Relaxed structures: Fm-3m TiN(100) on I4/mmm K2HgO2(001)

8 cells of TiN(100) on 5 of K2HgO2(001), with [010] along [2-10]; the film is strained by +1.8% and +1.8% in the plane and −0.5% along its normal. The learned potential PET-MAD placed the film on the substrate, for up to three pairs of terminations. DFT then relaxed up to 6 Å on each side of the interface, with the rest of the substrate held and the rest of the film rigid, and the same atoms of each slab alone.

The interface (15 Hg, 30 K, 48 N, 30 O and 48 Ti atoms), relaxed in r2SCAN+rVV10:
171
Lattice="3.856 7.7119 0 -7.7119 3.856 0 0 0 46.08" pbc="T T F"
K -1.921 1.931 7.06
K -5.777 5.787 7.06
K -1.921 5.787 7.06
K 1.935 5.787 7.06
K -1.921 9.643 7.06
O -7.704 3.859 7.481
O -3.848 3.859 7.481
O 0.008 3.859 7.481
O -3.848 7.715 7.481
O 0.008 7.715 7.481
Hg -7.708 3.859 9.456
Hg -3.852 3.859 9.456
Hg 0.004 3.859 9.456
Hg -3.852 7.715 9.456
Hg 0.004 7.715 9.456
O -3.861 3.855 11.426
O -0.005 3.855 11.426
O -3.861 7.711 11.426
O -0.005 7.711 11.426
O 3.851 7.711 11.426
K -1.928 1.928 11.812
K -5.784 5.784 11.812
K -1.928 5.784 11.812
K 1.928 5.784 11.812
K -1.928 9.64 11.812
K 0 0 14.051
K -3.856 3.856 14.051
K 0 3.856 14.051
K -3.856 7.712 14.051
K 0 7.712 14.051
O -1.928 1.928 14.442
O -5.784 5.784 14.442
O -1.928 5.784 14.442
O 1.928 5.784 14.442
O -1.928 9.64 14.442
Hg -1.928 1.928 16.428
Hg -5.784 5.784 16.428
Hg -1.928 5.784 16.428
Hg 1.928 5.784 16.428
Hg -1.928 9.64 16.428
O -1.928 1.928 18.415
O -5.784 5.784 18.415
O -1.928 5.784 18.415
O 1.928 5.784 18.415
O -1.928 9.64 18.415
K 0 0 18.806
K -3.856 3.856 18.806
K 0 3.856 18.806
K -3.856 7.712 18.806
K 0 7.712 18.806
K -1.928 1.928 21.045
K -5.784 5.784 21.045
K -1.928 5.784 21.045
K 1.928 5.784 21.045
K -1.928 9.64 21.045
O -7.699 3.85 21.339
O -3.869 3.861 21.338
O 0.006 3.868 21.339
O -0.006 7.699 21.338
O -3.855 7.712 22.161
Hg 0.076 3.823 23.305
Hg -3.824 3.937 23.305
Hg -0.079 7.747 23.305
Hg -3.892 11.494 23.305
Hg -3.855 7.717 24.142
O 0.133 3.785 25.264
O -3.784 3.999 25.263
O 3.778 7.583 25.264
O -0.139 7.791 25.263
K -1.932 1.93 25.623
K -5.877 5.62 25.746
K -1.758 5.697 25.746
K 1.756 5.877 25.744
K -1.841 9.817 25.744
O -3.855 7.728 26.249
Ti -3.855 7.729 28.161
N 0.014 1.001 28.491
N -3.866 2.899 28.493
N -0.977 3.89 28.492
N 1.911 4.863 28.472
N -4.838 5.788 28.472
N -1.908 6.749 28.472
N 0.981 7.723 28.492
N -2.869 9.681 28.472
Ti -1.926 1.951 28.695
Ti 0.923 2.94 28.654
Ti -5.78 3.878 28.696
Ti -2.914 4.801 28.656
Ti 0.001 5.807 28.697
Ti 2.92 6.812 28.653
Ti -0.921 8.673 28.655
N -3.854 7.734 30.521
N -1.926 1.951 30.635
N 0.964 2.926 30.61
N -5.782 3.878 30.618
N -2.901 4.84 30.611
Ti 2.032 4.802 30.629
N 0.002 5.807 30.618
Ti -4.778 5.908 30.63
Ti -2.028 6.812 30.63
N 2.906 6.772 30.61
N -0.96 8.687 30.611
Ti -2.932 9.561 30.629
Ti -0.02 1.005 30.658
Ti -3.833 2.894 30.659
Ti -0.981 3.857 30.658
Ti 0.986 7.756 30.658
N 0.014 0.983 32.744
Ti -1.926 1.951 32.698
N -3.865 2.918 32.744
Ti 0.954 2.913 32.695
Ti -5.781 3.88 32.702
N -0.958 3.89 32.744
Ti -2.888 4.83 32.696
N 1.927 4.846 32.728
N -4.821 5.804 32.728
Ti 0.002 5.807 32.702
N -1.923 6.768 32.728
Ti 2.893 6.784 32.695
Ti -3.854 7.733 32.712
N 0.963 7.723 32.744
Ti -0.949 8.7 32.695
N -2.887 9.665 32.728
Ti 0.001 0.987 34.825
N -1.924 1.951 34.799
Ti -3.855 2.915 34.825
N 0.968 2.915 34.799
N -5.779 3.879 34.799
Ti -0.963 3.879 34.825
N -2.888 4.843 34.799
Ti 1.929 4.843 34.825
Ti -4.819 5.807 34.825
N 0.004 5.807 34.799
Ti -1.927 6.771 34.825
N 2.896 6.771 34.799
N -3.852 7.735 34.799
Ti 0.965 7.735 34.825
N -0.96 8.699 34.799
Ti -2.891 9.663 34.825
N 0.004 0.986 36.914
Ti -1.925 1.949 36.894
N -3.852 2.914 36.914
Ti 0.967 2.913 36.894
Ti -5.781 3.877 36.894
N -0.96 3.878 36.914
Ti -2.889 4.841 36.894
N 1.932 4.842 36.914
N -4.816 5.806 36.914
Ti 0.003 5.805 36.894
N -1.924 6.77 36.914
Ti 2.895 6.769 36.894
Ti -3.853 7.733 36.894
N 0.968 7.734 36.914
Ti -0.961 8.697 36.894
N -2.888 9.662 36.914
Ti 0.005 0.985 38.877
Ti -3.851 2.913 38.877
Ti -0.959 3.877 38.877
Ti 1.933 4.841 38.877
Ti -4.815 5.805 38.877
Ti -1.923 6.769 38.877
Ti 0.969 7.733 38.877
Ti -2.887 9.661 38.877
N -1.921 1.952 39.041
N 0.97 2.916 39.041
N -5.777 3.88 39.041
N -2.885 4.844 39.041
N 0.006 5.808 39.041
N 2.898 6.772 39.041
N -3.849 7.736 39.041
N -0.958 8.7 39.041

The strained slab of Fm-3m TiN(100) alone (48 N and 48 Ti atoms), relaxed in r2SCAN+rVV10:
96
Lattice="3.856 7.7119 0 -7.7119 3.856 0 0 0 24" pbc="T T F"
N 0.004 0.99 6.726
N -3.852 2.917 6.726
N -0.959 3.881 6.726
N 1.932 4.845 6.726
N -4.817 5.81 6.726
N -1.924 6.774 6.726
N 0.967 7.738 6.726
N -2.887 9.665 6.726
Ti -1.925 1.953 6.879
Ti 0.968 2.917 6.88
Ti -5.78 3.881 6.879
Ti -2.888 4.845 6.878
Ti 0.004 5.809 6.879
Ti 2.896 6.773 6.878
Ti -3.853 7.737 6.879
Ti -0.96 8.7 6.88
N -1.924 1.954 8.843
N 0.968 2.917 8.843
N -5.78 3.882 8.844
N -2.888 4.846 8.843
N 0.004 5.809 8.843
N 2.896 6.773 8.843
N -3.852 7.737 8.844
N -0.96 8.701 8.844
Ti 0.002 0.985 8.892
Ti -3.85 2.921 8.892
Ti -0.964 3.884 8.892
Ti 1.934 4.85 8.892
Ti -4.812 5.807 8.892
Ti -1.926 6.77 8.892
Ti 0.972 7.736 8.892
Ti -2.892 9.668 8.892
Ti -1.924 1.954 10.937
Ti 0.968 2.918 10.937
Ti -5.78 3.882 10.937
Ti -2.887 4.846 10.937
Ti 0.004 5.809 10.937
Ti 2.896 6.774 10.937
Ti -3.852 7.738 10.937
Ti -0.96 8.701 10.937
N 0.004 0.99 10.981
N -3.853 2.917 10.981
N -0.959 3.881 10.981
N 1.932 4.845 10.981
N -4.816 5.81 10.981
N -1.924 6.774 10.981
N 0.967 7.738 10.981
N -2.887 9.665 10.981
N -1.922 1.954 13.038
N 0.97 2.918 13.038
N -5.778 3.882 13.038
N -2.886 4.846 13.038
N 0.006 5.81 13.038
N 2.898 6.774 13.038
N -3.85 7.738 13.038
N -0.958 8.702 13.038
Ti 0.003 0.99 13.064
Ti -3.853 2.918 13.064
Ti -0.961 3.882 13.064
Ti 1.931 4.846 13.064
Ti -4.817 5.81 13.064
Ti -1.925 6.774 13.064
Ti 0.967 7.738 13.064
Ti -2.889 9.666 13.064
Ti -1.924 1.952 15.133
Ti 0.968 2.916 15.133
Ti -5.78 3.881 15.133
Ti -2.888 4.845 15.133
Ti 0.004 5.809 15.133
Ti 2.896 6.772 15.133
Ti -3.852 7.736 15.133
Ti -0.96 8.7 15.133
N 0.005 0.989 15.153
N -3.851 2.917 15.153
N -0.959 3.881 15.153
N 1.933 4.845 15.153
N -4.815 5.809 15.153
N -1.923 6.773 15.153
N 0.969 7.737 15.153
N -2.887 9.665 15.153
Ti 0.006 0.988 17.116
Ti -3.85 2.916 17.116
Ti -0.958 3.88 17.116
Ti 1.934 4.844 17.116
Ti -4.814 5.808 17.116
Ti -1.922 6.772 17.116
Ti 0.97 7.736 17.116
Ti -2.886 9.664 17.116
N -1.92 1.955 17.28
N 0.972 2.919 17.28
N -5.776 3.883 17.28
N -2.884 4.847 17.28
N 0.008 5.811 17.28
N 2.9 6.775 17.28
N -3.848 7.739 17.28
N -0.956 8.703 17.28
